Relaxed structures from a DFT study of MgCp2 adsorbed on bare NiSi(010), in the setting Pnma, whose b is the shortest axis

They can include metastable forms and reference structures, such as a clean host or a free molecule. Learned potentials proposed many of the starting structures, and made any amorphous part.

A slab (C10H10MgNi40Si40), relaxed in r2SCAN+rVV10 with the first 32 atoms held:
101
Lattice="10.1792 0 0 0 11.0949 0 0 0 28" pbc="T T F"
Si 4.181 0.468 5
Si 9.271 0.468 5
Si 1.636 2.305 5
Si 6.726 2.305 5
Ni 5.048 3.819 5
Ni 10.138 3.819 5
Ni 2.503 4.502 5
Ni 7.593 4.502 5
Si 4.181 6.016 5
Si 9.271 6.016 5
Si 1.636 7.853 5
Si 6.726 7.853 5
Ni 5.048 9.367 5
Ni 10.138 9.367 5
Ni 2.503 10.049 5
Ni 7.593 10.049 5
Ni 2.586 1.046 6.674
Ni 7.676 1.046 6.674
Ni 0.041 1.728 6.674
Ni 5.131 1.728 6.674
Si 3.453 3.242 6.674
Si 8.543 3.242 6.674
Si 0.908 5.079 6.674
Si 5.998 5.079 6.674
Ni 2.586 6.593 6.674
Ni 7.676 6.593 6.674
Ni 0.041 7.276 6.674
Ni 5.131 7.276 6.674
Si 3.453 8.79 6.674
Si 8.543 8.79 6.674
Si 0.908 10.627 6.674
Si 5.998 10.627 6.674
Si 4.159 5.836 8.192
Si 9.28 5.844 8.196
Si 1.639 8.012 8.196
Si 6.728 8.03 8.183
Ni 10.105 9.448 8.329
Si 9.258 0.548 8.402
Si 4.164 0.569 8.419
Si 1.621 2.192 8.417
Si 6.725 2.209 8.423
Ni 5.03 3.718 8.383
Ni 10.125 3.722 8.364
Ni 2.452 4.378 8.416
Ni 7.576 4.394 8.383
Ni 5.012 9.472 8.354
Ni 2.483 10.145 8.371
Ni 7.566 10.148 8.377
Ni 2.565 6.605 9.649
Ni 7.68 6.625 9.609
Ni 0.039 7.261 9.624
Ni 5.127 7.268 9.587
Si 5.978 5.176 9.895
Si 3.417 8.709 9.909
Si 8.529 8.723 9.911
Si 0.818 5.147 9.988
Ni 2.534 1.076 10.243
Ni 7.639 1.11 10.242
Ni 0.025 1.634 10.181
Ni 5.082 1.67 10.239
Si 3.448 3.26 10.195
Si 8.712 3.361 10.242
Si 0.942 10.512 10.162
Si 6.017 10.56 10.181
Ni 2.5 4.924 11.501
Ni 7.565 4.956 11.486
Si 4.262 6.42 11.504
Ni 5.002 8.903 11.517
Ni 10.101 8.904 11.543
Si 6.679 2.786 11.552
Ni 4.961 4.178 11.579
Si 9.312 6.511 11.593
Si 1.731 7.442 11.629
Si 6.814 7.464 11.564
Ni 2.431 9.663 11.614
Ni 7.512 9.682 11.598
Si 9.223 11.091 11.588
Si 4.121 0.006 11.658
Si 1.521 2.707 11.716
Ni 10.089 4.324 11.865
H 9.109 2.368 13.19
C 10.013 2.866 13.515
C 1.163 2.199 13.619
H 1.223 1.114 13.688
Mg 3.578 5.019 13.925
H 6.63 5.42 14.117
C 10.083 4.083 14.191
H 9.253 4.747 14.384
C 1.913 3.028 14.553
H 5.13 7.591 14.596
C 1.186 4.157 14.847
C 5.771 5.466 14.771
H 2.887 2.756 14.942
C 4.975 6.607 15.014
H 5.627 3.377 15.542
C 5.228 4.381 15.506
H 1.476 4.958 15.514
C 3.938 6.234 15.907
C 4.104 4.862 16.222
H 3.184 6.895 16.312
H 3.489 4.287 16.899

A slab (C10H10MgNi40Si40), relaxed in r2SCAN+rVV10 with the first 32 atoms held:
101
Lattice="10.1792 0 0 0 11.0949 0 0 0 28" pbc="T T F"
Si 4.181 0.468 5
Si 9.271 0.468 5
Si 1.636 2.305 5
Si 6.726 2.305 5
Ni 5.048 3.819 5
Ni 10.138 3.819 5
Ni 2.503 4.502 5
Ni 7.593 4.502 5
Si 4.181 6.016 5
Si 9.271 6.016 5
Si 1.636 7.853 5
Si 6.726 7.853 5
Ni 5.048 9.367 5
Ni 10.138 9.367 5
Ni 2.503 10.049 5
Ni 7.593 10.049 5
Ni 2.586 1.046 6.674
Ni 7.676 1.046 6.674
Ni 0.041 1.728 6.674
Ni 5.131 1.728 6.674
Si 3.453 3.242 6.674
Si 8.543 3.242 6.674
Si 0.908 5.079 6.674
Si 5.998 5.079 6.674
Ni 2.586 6.593 6.674
Ni 7.676 6.593 6.674
Ni 0.041 7.276 6.674
Ni 5.131 7.276 6.674
Si 3.453 8.79 6.674
Si 8.543 8.79 6.674
Si 0.908 10.627 6.674
Si 5.998 10.627 6.674
Si 4.189 5.865 8.216
Si 9.242 5.869 8.216
Si 1.643 8.008 8.204
Si 6.749 7.967 8.229
Ni 5.032 9.431 8.315
Si 4.17 0.541 8.4
Si 9.253 0.567 8.418
Si 1.624 2.223 8.421
Si 6.702 2.221 8.399
Ni 5.029 3.738 8.38
Ni 10.113 3.741 8.388
Ni 2.488 4.417 8.379
Ni 7.539 4.412 8.377
Ni 10.107 9.465 8.353
Ni 2.476 10.142 8.366
Ni 7.577 10.12 8.364
Ni 0.04 7.28 9.637
Ni 2.599 6.637 9.695
Ni 5.142 7.258 9.652
Ni 7.679 6.587 9.759
Si 0.893 5.176 9.909
Si 3.459 8.747 9.893
Si 8.517 8.734 9.933
Si 5.977 5.132 10.02
Si 5.987 10.529 10.135
Ni 2.55 1.106 10.231
Ni 7.617 1.06 10.175
Ni 5.081 1.631 10.21
Ni 10.161 1.716 10.23
Si 8.487 3.338 10.205
Si 3.582 3.359 10.228
Si 0.917 10.593 10.158
Ni 2.46 4.913 11.529
Ni 10.095 9.002 11.523
Si 6.618 2.619 11.613
Si 1.597 2.748 11.588
Ni 10.062 4.155 11.56
Si 9.426 6.399 11.583
Si 4.2 6.462 11.558
Si 1.668 7.514 11.602
Si 6.864 7.561 11.635
Ni 5.004 8.918 11.563
Ni 2.454 9.733 11.584
Ni 7.511 9.763 11.596
Si 4.158 0.055 11.692
Si 9.211 0.089 11.652
Ni 5.011 4.274 11.825
Ni 7.555 5.062 11.812
C 6.834 2.652 13.522
C 5.449 3.194 13.73
C 7.709 3.842 13.705
Mg 3.576 8.497 13.672
H 4.573 2.57 13.847
H 8.776 3.771 13.874
C 6.921 4.973 13.927
H 7.118 1.72 14.006
C 5.521 4.566 13.95
H 4.71 5.195 14.285
H 7.279 5.93 14.278
H 1.142 8.432 15.469
H 2.716 6.26 15.55
C 3.053 7.287 15.594
C 2.219 8.432 15.56
C 4.396 7.728 15.719
C 3.045 9.58 15.664
H 2.708 10.606 15.672
H 5.27 7.097 15.801
C 4.391 9.144 15.762
H 5.26 9.778 15.861

A slab (C10H10MgNi40Si40), relaxed in r2SCAN+rVV10 with the first 32 atoms held:
101
Lattice="10.1792 0 0 0 11.0949 0 0 0 28" pbc="T T F"
Si 4.181 0.468 5
Si 9.271 0.468 5
Si 1.636 2.305 5
Si 6.726 2.305 5
Ni 5.048 3.819 5
Ni 10.138 3.819 5
Ni 2.503 4.502 5
Ni 7.593 4.502 5
Si 4.181 6.016 5
Si 9.271 6.016 5
Si 1.636 7.853 5
Si 6.726 7.853 5
Ni 5.048 9.367 5
Ni 10.138 9.367 5
Ni 2.503 10.049 5
Ni 7.593 10.049 5
Ni 2.586 1.046 6.674
Ni 7.676 1.046 6.674
Ni 0.041 1.728 6.674
Ni 5.131 1.728 6.674
Si 3.453 3.242 6.674
Si 8.543 3.242 6.674
Si 0.908 5.079 6.674
Si 5.998 5.079 6.674
Ni 2.586 6.593 6.674
Ni 7.676 6.593 6.674
Ni 0.041 7.276 6.674
Ni 5.131 7.276 6.674
Si 3.453 8.79 6.674
Si 8.543 8.79 6.674
Si 0.908 10.627 6.674
Si 5.998 10.627 6.674
Si 4.18 5.832 8.181
Si 9.261 5.836 8.184
Si 1.62 8.045 8.177
Si 6.736 8.031 8.189
Ni 5.017 9.467 8.348
Si 4.17 0.565 8.424
Si 9.262 0.589 8.448
Si 1.611 2.197 8.415
Si 6.714 2.187 8.43
Ni 5.036 3.712 8.378
Ni 10.106 3.706 8.412
Ni 2.462 4.388 8.361
Ni 7.562 4.377 8.381
Ni 10.091 9.486 8.354
Ni 2.47 10.159 8.397
Ni 7.578 10.156 8.363
Ni 2.578 6.621 9.565
Ni 7.689 6.627 9.621
Ni 0.026 7.266 9.596
Ni 5.136 7.259 9.591
Si 0.876 5.181 9.889
Si 5.996 5.179 9.881
Si 3.428 8.694 9.886
Si 8.52 8.733 9.919
Ni 2.514 1.071 10.211
Ni 7.649 1.07 10.245
Si 3.454 3.265 10.151
Si 8.529 3.266 10.222
Si 6.081 10.524 10.173
Si 0.839 10.569 10.209
Ni 0.008 1.674 10.297
Ni 5.091 1.662 10.252
Ni 2.489 4.971 11.436
Ni 4.959 4.2 11.515
Ni 7.552 4.923 11.494
Si 1.718 7.439 11.544
Ni 5.019 8.896 11.489
Ni 10.08 8.882 11.544
Ni 2.403 9.677 11.544
Si 4.12 11.063 11.521
Ni 10.096 4.128 11.584
Si 4.266 6.436 11.562
Si 9.382 6.361 11.557
Si 6.811 7.395 11.615
Ni 7.511 9.616 11.643
Si 6.617 2.671 11.724
Si 1.68 2.758 11.749
Si 9.195 11.085 11.826
H 3.447 2.035 13.228
Mg 9.586 2.124 13.343
C 2.417 2.206 13.556
H 1.734 0.055 13.714
C 6.579 2.286 13.684
H 5.906 0.127 13.8
H 5.607 2.791 13.809
C 1.684 1.063 14.104
C 6.537 0.909 14.203
H 2.508 4.319 14.335
C 7.592 2.966 14.528
C 2.127 3.316 14.466
H 7.785 4.031 14.498
C 7.42 0.783 15.23
C 0.964 1.488 15.196
C 1.227 2.896 15.406
C 8.056 2.061 15.452
H 0.346 0.853 15.816
H 7.63 10.973 15.784
H 0.788 3.509 16.181
H 8.745 2.284 16.254

A slab (C10H10MgNi40Si40), relaxed in rev-vdW-DF2 with the first 32 atoms held:
101
Lattice="10.2708 0 0 0 11.1947 0 0 0 28.252" pbc="T T F"
Si 4.219 0.472 5.045
Si 9.354 0.472 5.045
Si 1.651 2.326 5.045
Si 6.787 2.326 5.045
Ni 5.093 3.853 5.045
Ni 10.229 3.853 5.045
Ni 2.526 4.543 5.045
Ni 7.661 4.543 5.045
Si 4.219 6.07 5.045
Si 9.354 6.07 5.045
Si 1.651 7.924 5.045
Si 6.787 7.924 5.045
Ni 5.093 9.451 5.045
Ni 10.229 9.451 5.045
Ni 2.526 10.139 5.045
Ni 7.661 10.139 5.045
Ni 2.609 1.055 6.734
Ni 7.745 1.055 6.734
Ni 0.041 1.744 6.734
Ni 5.177 1.744 6.734
Si 3.484 3.271 6.734
Si 8.62 3.271 6.734
Si 0.916 5.125 6.734
Si 6.052 5.125 6.734
Ni 2.609 6.652 6.734
Ni 7.745 6.652 6.734
Ni 0.041 7.341 6.734
Ni 5.177 7.341 6.734
Si 3.484 8.869 6.734
Si 8.62 8.869 6.734
Si 0.916 10.723 6.734
Si 6.052 10.723 6.734
Si 4.186 5.91 8.278
Si 9.351 5.916 8.281
Si 1.646 8.065 8.284
Si 6.778 8.08 8.269
Ni 5.074 3.762 8.442
Ni 10.213 3.767 8.433
Ni 7.645 4.439 8.448
Ni 10.197 9.532 8.402
Ni 5.059 9.551 8.423
Ni 2.502 10.227 8.44
Ni 7.631 10.229 8.444
Si 4.187 0.569 8.486
Si 9.324 0.553 8.473
Si 1.621 2.217 8.485
Si 6.773 2.233 8.493
Ni 2.474 4.424 8.485
Ni 7.745 6.689 9.732
Ni 0.036 7.322 9.738
Ni 5.173 7.326 9.711
Ni 2.588 6.67 9.777
Si 6.043 5.206 9.981
Si 3.463 8.799 9.993
Si 8.614 8.81 9.994
Si 0.84 5.185 10.074
Si 0.948 10.614 10.24
Ni 2.556 1.086 10.313
Ni 7.706 1.117 10.317
Ni 0.02 1.659 10.259
Ni 5.133 1.687 10.305
Si 3.496 3.29 10.261
Si 8.767 3.383 10.31
Si 6.07 10.657 10.254
Ni 2.529 4.923 11.606
Ni 7.631 4.962 11.595
Si 4.303 6.437 11.63
Ni 5.05 9.024 11.625
Ni 10.19 9.014 11.648
Si 9.304 0.027 11.695
Si 6.738 2.767 11.691
Ni 5.017 4.185 11.678
Si 9.405 6.522 11.714
Si 6.884 7.575 11.695
Ni 2.463 9.791 11.7
Ni 7.585 9.798 11.688
Si 4.162 0.05 11.764
Si 1.545 2.7 11.801
Si 1.759 7.571 11.754
Ni 10.182 4.316 11.944
H 9.178 2.373 13.3
C 10.099 2.865 13.616
C 1.153 2.18 13.711
H 1.203 1.086 13.768
Mg 3.702 4.986 14.019
C 10.189 4.079 14.306
H 6.764 5.485 14.271
H 9.364 4.76 14.508
C 1.922 2.994 14.648
H 5.185 7.612 14.77
C 5.886 5.491 14.915
H 2.901 2.704 15.032
C 1.208 4.135 14.956
C 5.05 6.607 15.167
H 5.789 3.371 15.639
C 5.359 4.371 15.616
H 1.515 4.936 15.628
C 4.002 6.184 16.034
C 4.202 4.805 16.322
H 3.219 6.82 16.444
H 3.592 4.196 16.987

A slab (C10H10MgNi40Si40), relaxed in vdW-DF2 with the first 32 atoms held:
101
Lattice="10.5823 0 0 0 11.5342 0 0 0 29.1088" pbc="T T F"
Si 4.347 0.486 5.198
Si 9.638 0.486 5.198
Si 1.701 2.396 5.198
Si 6.992 2.396 5.198
Ni 5.248 3.97 5.198
Ni 10.54 3.97 5.198
Ni 2.602 4.68 5.198
Ni 7.894 4.68 5.198
Si 4.347 6.254 5.198
Si 9.638 6.254 5.198
Si 1.701 8.164 5.198
Si 6.992 8.164 5.198
Ni 5.248 9.738 5.198
Ni 10.54 9.738 5.198
Ni 2.602 10.447 5.198
Ni 7.894 10.447 5.198
Ni 2.688 1.087 6.938
Ni 7.98 1.087 6.938
Ni 0.043 1.796 6.938
Ni 5.334 1.796 6.938
Si 3.59 3.37 6.938
Si 8.881 3.37 6.938
Si 0.944 5.28 6.938
Si 6.236 5.28 6.938
Ni 2.688 6.854 6.938
Ni 7.98 6.854 6.938
Ni 0.043 7.564 6.938
Ni 5.334 7.564 6.938
Si 3.59 9.138 6.938
Si 8.881 9.138 6.938
Si 0.944 11.048 6.938
Si 6.236 11.048 6.938
Si 6.958 2.407 8.644
Ni 5.247 3.981 8.643
Si 4.302 6.204 8.62
Si 9.604 6.213 8.622
Si 1.671 8.206 8.628
Si 6.963 8.217 8.615
Si 4.303 0.489 8.663
Si 9.618 0.489 8.678
Si 1.662 2.389 8.672
Ni 10.548 3.982 8.659
Ni 2.602 4.619 8.707
Ni 7.896 4.637 8.663
Ni 5.247 9.784 8.656
Ni 10.543 9.783 8.666
Ni 2.602 10.439 8.666
Ni 7.9 10.434 8.667
Si 6.242 5.345 10.339
Ni 2.653 6.915 10.341
Ni 7.947 6.907 10.294
Ni 0.005 7.531 10.314
Ni 5.308 7.522 10.285
Ni 7.946 1.135 10.394
Ni 5.317 1.754 10.411
Si 8.915 3.32 10.407
Si 0.939 5.353 10.356
Si 3.608 9.08 10.355
Si 8.874 9.073 10.376
Si 0.971 11.078 10.427
Si 6.259 11.083 10.404
Ni 2.654 1.151 10.459
Ni 0.023 1.729 10.496
Si 3.654 3.331 10.464
Ni 2.572 4.727 11.836
Ni 10.482 4.085 11.923
Ni 7.878 4.73 11.896
Ni 5.221 9.717 11.892
Ni 10.501 9.702 11.909
Ni 7.83 10.335 11.925
Ni 2.591 10.37 11.907
Si 4.332 0.313 12.041
Ni 5.289 4.097 11.981
Si 9.558 0.289 12.057
Si 1.64 2.571 12.133
Si 6.996 2.564 12.062
Si 4.316 6.233 12.059
Si 9.627 6.226 12.051
Si 1.696 8.24 12.077
Si 6.924 8.161 12.118
Mg 6.436 5.927 13.962
H 1.647 0.954 14.118
C 1.63 2.043 14.068
H 9.976 2.418 14.388
H 3.795 2.533 14.581
C 0.407 2.744 14.576
C 2.752 2.786 14.706
C 0.797 3.828 15.321
C 2.245 3.856 15.398
H 7.981 3.88 15.734
H 0.138 4.549 15.785
H 8.905 6.419 15.771
H 2.821 4.61 15.915
C 7.385 4.774 15.851
C 7.874 6.114 15.874
C 5.971 4.816 16.033
H 5.315 3.96 16.093
C 6.762 6.986 16.072
C 5.584 6.184 16.17
H 6.806 8.062 16.153
H 4.583 6.55 16.345

A slab (C10H10MgNi40Si40), relaxed in rev-vdW-DF2 with the first 32 atoms held:
101
Lattice="10.2708 0 0 0 11.1947 0 0 0 28.252" pbc="T T F"
Si 4.219 0.472 5.045
Si 9.354 0.472 5.045
Si 1.651 2.326 5.045
Si 6.787 2.326 5.045
Ni 5.093 3.853 5.045
Ni 10.229 3.853 5.045
Ni 2.526 4.543 5.045
Ni 7.661 4.543 5.045
Si 4.219 6.07 5.045
Si 9.354 6.07 5.045
Si 1.651 7.924 5.045
Si 6.787 7.924 5.045
Ni 5.093 9.451 5.045
Ni 10.229 9.451 5.045
Ni 2.526 10.139 5.045
Ni 7.661 10.139 5.045
Ni 2.609 1.055 6.734
Ni 7.745 1.055 6.734
Ni 0.041 1.744 6.734
Ni 5.177 1.744 6.734
Si 3.484 3.271 6.734
Si 8.62 3.271 6.734
Si 0.916 5.125 6.734
Si 6.052 5.125 6.734
Ni 2.609 6.652 6.734
Ni 7.745 6.652 6.734
Ni 0.041 7.341 6.734
Ni 5.177 7.341 6.734
Si 3.484 8.869 6.734
Si 8.62 8.869 6.734
Si 0.916 10.723 6.734
Si 6.052 10.723 6.734
Si 4.215 5.942 8.303
Si 9.313 5.94 8.301
Si 6.796 8.02 8.316
Si 1.647 8.06 8.29
Ni 5.074 3.786 8.447
Ni 10.201 3.784 8.447
Ni 2.512 4.463 8.445
Ni 5.077 9.513 8.387
Ni 10.199 9.543 8.424
Ni 2.497 10.221 8.431
Ni 7.642 10.201 8.431
Si 4.193 0.541 8.467
Si 9.324 0.564 8.483
Si 1.626 2.249 8.487
Si 6.747 2.246 8.464
Ni 7.606 4.455 8.45
Ni 2.615 6.7 9.819
Ni 0.036 7.338 9.761
Ni 5.184 7.323 9.776
Ni 7.748 6.65 9.881
Si 0.914 5.201 9.992
Si 3.498 8.836 9.982
Si 8.601 8.82 10.016
Si 6.038 5.175 10.106
Ni 7.685 1.066 10.238
Si 6.045 10.626 10.212
Si 0.932 10.697 10.227
Ni 2.578 1.109 10.296
Ni 5.127 1.653 10.277
Ni 10.256 1.736 10.289
Si 3.601 3.374 10.292
Si 8.576 3.365 10.28
Ni 2.482 4.89 11.627
Ni 10.182 9.153 11.614
Si 9.291 0.14 11.75
Si 6.687 2.617 11.691
Si 1.617 2.709 11.717
Ni 10.172 4.146 11.653
Si 9.517 6.38 11.699
Si 4.218 6.47 11.676
Si 1.653 7.64 11.698
Ni 5.046 9.042 11.674
Ni 2.484 9.854 11.681
Ni 7.59 9.879 11.685
Si 4.198 0.097 11.795
Si 6.92 7.672 11.755
Ni 5.056 4.271 11.906
Ni 7.623 5.05 11.906
C 6.881 2.637 13.62
C 5.496 3.186 13.828
C 7.767 3.822 13.808
Mg 3.557 8.512 13.754
H 4.61 2.562 13.95
H 8.84 3.743 13.983
C 5.576 4.564 14.044
C 6.982 4.964 14.025
H 7.161 1.69 14.096
H 4.765 5.202 14.386
H 7.346 5.926 14.384
H 1.002 8.163 15.4
H 2.792 6.156 15.578
C 3.019 7.219 15.648
C 2.071 8.275 15.565
C 2.768 9.506 15.725
H 2.322 10.498 15.717
C 4.304 7.796 15.861
C 4.148 9.21 15.908
H 5.239 7.254 15.997
H 4.942 9.934 16.073

A slab (C10H10MgNi40Si40), relaxed in vdW-DF2 with the first 32 atoms held:
101
Lattice="10.5823 0 0 0 11.5342 0 0 0 29.1088" pbc="T T F"
Si 4.347 0.486 5.198
Si 9.638 0.486 5.198
Si 1.701 2.396 5.198
Si 6.992 2.396 5.198
Ni 5.248 3.97 5.198
Ni 10.54 3.97 5.198
Ni 2.602 4.68 5.198
Ni 7.894 4.68 5.198
Si 4.347 6.254 5.198
Si 9.638 6.254 5.198
Si 1.701 8.164 5.198
Si 6.992 8.164 5.198
Ni 5.248 9.738 5.198
Ni 10.54 9.738 5.198
Ni 2.602 10.447 5.198
Ni 7.894 10.447 5.198
Ni 2.688 1.087 6.938
Ni 7.98 1.087 6.938
Ni 0.043 1.796 6.938
Ni 5.334 1.796 6.938
Si 3.59 3.37 6.938
Si 8.881 3.37 6.938
Si 0.944 5.28 6.938
Si 6.236 5.28 6.938
Ni 2.688 6.854 6.938
Ni 7.98 6.854 6.938
Ni 0.043 7.564 6.938
Ni 5.334 7.564 6.938
Si 3.59 9.138 6.938
Si 8.881 9.138 6.938
Si 0.944 11.048 6.938
Si 6.236 11.048 6.938
Ni 10.542 3.977 8.648
Si 4.317 6.209 8.619
Si 9.597 6.208 8.632
Si 1.664 8.211 8.613
Si 6.96 8.209 8.624
Si 4.322 0.492 8.677
Si 9.597 0.478 8.655
Si 1.673 2.399 8.652
Si 6.95 2.392 8.67
Ni 5.252 3.986 8.668
Ni 2.606 4.632 8.661
Ni 7.887 4.625 8.706
Ni 5.251 9.788 8.663
Ni 10.543 9.779 8.666
Ni 2.605 10.437 8.652
Ni 7.897 10.434 8.666
Si 0.962 5.326 10.345
Ni 2.657 6.896 10.286
Ni 7.942 6.917 10.342
Ni 0.012 7.505 10.326
Ni 5.297 7.536 10.293
Si 3.589 9.081 10.348
Ni 2.663 1.132 10.416
Ni 7.941 1.146 10.45
Ni 0.025 1.734 10.389
Si 3.628 3.333 10.423
Si 8.908 3.299 10.427
Si 6.193 5.382 10.372
Si 8.914 9.085 10.361
Si 1.012 11.063 10.434
Si 6.256 11.085 10.416
Ni 5.314 1.742 10.498
Ni 7.844 4.721 11.802
Ni 10.527 4.029 11.898
Ni 2.564 4.688 11.888
Ni 5.213 9.687 11.923
Ni 10.545 9.699 11.902
Ni 7.888 10.393 11.894
Si 9.645 0.301 12.026
Ni 5.164 4.146 11.951
Si 9.617 6.167 12.043
Si 7.012 8.273 12.043
Ni 2.616 10.307 12.002
Si 4.311 0.301 12.06
Si 1.672 2.536 12.085
Si 6.899 2.592 12.133
Si 1.682 8.16 12.061
Si 4.226 6.307 12.152
Mg 3.813 8.448 13.997
H 6.874 0.958 14.102
C 6.908 2.047 14.064
H 4.697 2.532 14.42
H 9.102 2.424 14.549
C 5.728 2.806 14.591
C 8.075 2.73 14.686
C 6.186 3.87 15.329
C 7.634 3.824 15.385
H 5.572 4.627 15.797
H 8.257 4.546 15.893
C 4.721 9.496 15.939
H 5.442 10.295 15.865
H 6.006 7.664 16.03
C 5.019 8.102 16.029
C 3.302 9.648 15.996
H 2.763 10.583 15.971
C 3.784 7.395 16.143
C 2.724 8.35 16.122
H 3.67 6.326 16.245
H 1.67 8.13 16.206
